Relaxed structures from a DFT study of interstitial Os in Si (Fd-3m)

They can include metastable forms, forms that only their symmetry keeps from distorting, and reference structures, such as a clean host or a free molecule. Many lattices were held, and may come from another functional. Learned potentials proposed many of the starting structures, and made any amorphous part.

A supercell with the defect (1 Os and 216 Si atoms, charge -1, net moment 1 μB), relaxed in HSE06:
217
Lattice="16.3327 0 0 0 0 16.3327 0 -16.3327 0" pbc="T T T"
Si 0.653 -15.655 0.674
Si 6.128 -15.653 0.68
Si 14.277 -12.963 0.666
Si 3.401 -12.933 0.68
Si 8.837 -12.918 0.678
Si 0.674 -10.212 0.679
Si 6.124 -10.205 0.681
Si 11.57 -10.21 0.68
Si 3.403 -7.489 0.681
Si 8.853 -7.48 0.679
Si 14.291 -7.481 0.68
Si 0.691 -4.775 0.68
Si 6.126 -4.761 0.678
Si 11.583 -4.732 0.665
Si 3.401 -2.041 0.68
Si 8.872 -2.041 0.672
Si 11.501 -15.615 0.752
Si 14.358 -2.089 0.755
Si 4.766 -14.294 2.04
Si 15.65 -14.287 2.039
Si 2.04 -11.568 2.04
Si 7.48 -11.564 2.043
Si 12.93 -11.58 2.032
Si 4.763 -8.846 2.041
Si 10.21 -8.847 2.04
Si 15.651 -8.845 2.04
Si 2.049 -6.129 2.044
Si 7.486 -6.124 2.04
Si 12.931 -6.113 2.033
Si 4.763 -3.401 2.04
Si 10.21 -3.406 2.037
Si 2.03 -0.68 2.034
Si 7.499 -0.681 2.033
Si 12.932 -0.681 2.027
Si 10.179 -14.258 2.071
Si 15.684 -3.434 2.075
Si 3.397 -15.654 3.396
Si 8.839 -15.652 3.411
Si 14.287 -15.651 3.379
Si 0.679 -12.93 3.402
Si 6.123 -12.93 3.404
Si 11.571 -12.918 3.413
Si 3.402 -10.208 3.402
Si 8.847 -10.206 3.403
Si 14.289 -10.213 3.395
Si 0.681 -7.486 3.403
Si 6.125 -7.485 3.402
Si 11.571 -7.48 3.395
Si 3.406 -4.762 3.404
Si 8.849 -4.764 3.4
Si 14.29 -4.774 3.413
Si 0.691 -2.041 3.414
Si 6.13 -2.039 3.396
Si 11.574 -2.043 3.378
Si 2.04 -14.294 4.763
Si 7.48 -14.291 4.77
Si 12.93 -14.294 4.759
Si 4.762 -11.57 4.764
Si 10.207 -11.564 4.771
Si 15.649 -11.569 4.763
Si 2.041 -8.847 4.763
Si 7.487 -8.846 4.763
Si 12.929 -8.847 4.757
Si 4.765 -6.124 4.764
Si 10.21 -6.124 4.763
Si 15.654 -6.129 4.771
Si 2.05 -3.403 4.772
Si 7.488 -3.4 4.761
Si 12.929 -3.399 4.759
Si 4.764 -0.681 4.759
Si 10.216 -0.682 4.752
Si 15.645 -0.679 4.753
Si 0.675 -15.655 6.122
Si 6.123 -15.652 6.126
Si 11.57 -15.654 6.122
Si 3.402 -12.932 6.124
Si 8.846 -12.93 6.127
Si 14.289 -12.933 6.125
Si 0.68 -10.208 6.124
Si 6.125 -10.209 6.125
Si 11.569 -10.205 6.126
Si 3.403 -7.485 6.125
Si 8.848 -7.485 6.124
Si 14.291 -7.488 6.125
Si 0.682 -4.763 6.127
Si 6.126 -4.762 6.124
Si 11.572 -4.761 6.124
Si 3.405 -2.041 6.127
Si 8.853 -2.039 6.12
Si 14.29 -2.041 6.122
Si 4.764 -14.293 7.485
Si 10.21 -14.294 7.484
Si 15.65 -14.294 7.488
Si 2.041 -11.57 7.485
Si 7.486 -11.57 7.488
Si 12.93 -11.569 7.487
Si 4.764 -8.847 7.486
Si 10.208 -8.846 7.486
Si 15.651 -8.847 7.486
Si 2.041 -6.124 7.487
Si 7.486 -6.124 7.484
Si 12.93 -6.125 7.486
Si 4.764 -3.401 7.485
Si 10.21 -3.401 7.487
Si 15.65 -3.401 7.485
Si 2.038 -0.681 7.486
Si 7.489 -0.681 7.486
Si 12.93 -0.681 7.486
Si 3.406 -15.653 8.844
Si 0.681 -12.931 8.845
Si 6.125 -12.932 8.847
Si 11.57 -12.933 8.849
Si 3.403 -10.209 8.847
Si 8.848 -10.208 8.847
Si 14.29 -10.204 8.848
Si 0.679 -7.486 8.848
Si 6.125 -7.485 8.847
Si 11.569 -7.489 8.846
Si 3.402 -4.762 8.848
Si 8.846 -4.763 8.843
Si 14.289 -4.762 8.848
Si 6.122 -2.041 8.845
Si 11.57 -2.041 8.849
Si 8.853 -15.654 8.852
Si 14.29 -15.654 8.85
Si 0.675 -2.04 8.851
Si 2.049 -14.292 10.2
Si 7.486 -14.294 10.21
Si 12.929 -14.296 10.214
Si 4.764 -11.57 10.208
Si 10.21 -11.569 10.209
Si 15.652 -11.564 10.202
Si 2.041 -8.848 10.209
Si 7.486 -8.847 10.208
Si 12.929 -8.846 10.215
Si 4.763 -6.124 10.208
Si 10.206 -6.13 10.2
Si 15.649 -6.125 10.21
Si 2.04 -3.4 10.21
Si 7.478 -3.403 10.199
Si 12.93 -3.401 10.213
Si 4.764 -0.681 10.212
Si 10.215 -0.68 10.219
Si 15.644 -0.683 10.219
Si 0.691 -15.654 11.559
Si 6.129 -15.655 11.576
Si 11.573 -15.654 11.596
Si 3.404 -12.931 11.569
Si 8.848 -12.93 11.571
Si 14.288 -12.919 11.56
Si 0.679 -10.207 11.57
Si 6.125 -10.208 11.569
Si 11.571 -10.213 11.576
Si 3.402 -7.485 11.57
Si 8.847 -7.486 11.568
Si 14.288 -7.48 11.578
Si 0.679 -4.764 11.571
Si 6.122 -4.763 11.568
Si 11.569 -4.775 11.559
Si 3.398 -2.04 11.575
Si 8.836 -2.042 11.559
Si 14.285 -2.044 11.593
Si 4.762 -14.294 12.932
Si 10.209 -14.287 12.934
Si 15.684 -14.259 12.898
Si 2.047 -11.565 12.93
Si 7.486 -11.569 12.933
Si 12.928 -11.581 12.941
Si 4.764 -8.847 12.931
Si 10.209 -8.846 12.931
Si 15.649 -8.848 12.933
Si 2.04 -6.125 12.933
Si 7.479 -6.13 12.928
Si 12.93 -6.112 12.94
Si 4.765 -3.401 12.932
Si 10.174 -3.436 12.898
Si 15.651 -3.407 12.933
Si 2.03 -0.683 12.939
Si 7.498 -0.679 12.939
Si 12.93 -0.683 12.948
Si 14.361 -15.608 14.217
Si 11.498 -2.089 14.219
Si 3.4 -15.654 14.293
Si 8.871 -15.653 14.298
Si 11.582 -12.963 14.306
Si 0.69 -12.919 14.295
Si 6.125 -12.933 14.293
Si 3.401 -10.205 14.292
Si 8.853 -10.212 14.293
Si 14.29 -10.212 14.293
Si 0.673 -7.481 14.294
Si 6.124 -7.488 14.292
Si 11.569 -7.482 14.291
Si 3.402 -4.762 14.293
Si 8.835 -4.775 14.293
Si 14.278 -4.73 14.305
Si 0.656 -2.042 14.3
Si 6.127 -2.041 14.292
Os 12.933 -0.687 15.649
Si 2.036 -14.296 15.654
Si 7.491 -14.294 15.652
Si 12.93 -14.345 15.652
Si 4.762 -11.569 15.653
Si 10.217 -11.579 15.653
Si 15.642 -11.58 15.654
Si 2.035 -8.846 15.653
Si 7.491 -8.847 15.653
Si 12.93 -8.846 15.653
Si 4.763 -6.125 15.653
Si 10.216 -6.115 15.651
Si 15.643 -6.113 15.653
Si 2.038 -3.4 15.653
Si 7.49 -3.4 15.652
Si 12.931 -3.351 15.651
Si 4.764 -0.681 15.652
Si 10.228 -0.682 15.651
Si 15.629 -0.683 15.652
